Relaxed point defects in Th7Ni3 (P63mc)

Each is one defect in a periodic cell, named by the atoms that it adds and removes. Nearby atoms may have rearranged, and its site needn't be the most stable one. Unless it was free, the lattice is the bulk crystal's, which may come from another functional.

One interstitial H atom (HNi6Th14), relaxed in r2SCAN with the lattice free:
21
Lattice="0 0 -6.2093 -4.9111 -8.5062 0 -4.9111 8.5062 0" pbc="T T T"
Th -4.91 0.763 -6.041
Th -6.707 3.875 -6.041
Th -3.113 3.875 -6.041
Th -4.91 -2.833 -5.861
Th -4.91 -6.344 -4.843
Th -7.95 -1.078 -4.843
Th -1.87 -1.078 -4.843
Ni -7.087 1.581 -4.409
Ni -2.733 1.581 -4.409
Ni -4.91 5.351 -4.409
H -4.91 -8.504 -3.215
Th -6.712 -3.874 -2.96
Th -3.109 -3.874 -2.96
Th -4.91 -0.753 -2.96
Th -4.91 2.837 -2.682
Th -7.941 1.087 -1.73
Th -1.879 1.087 -1.73
Th -4.91 6.337 -1.73
Ni -4.91 -5.345 -1.333
Ni -7.086 -1.577 -1.333
Ni -2.735 -1.577 -1.333
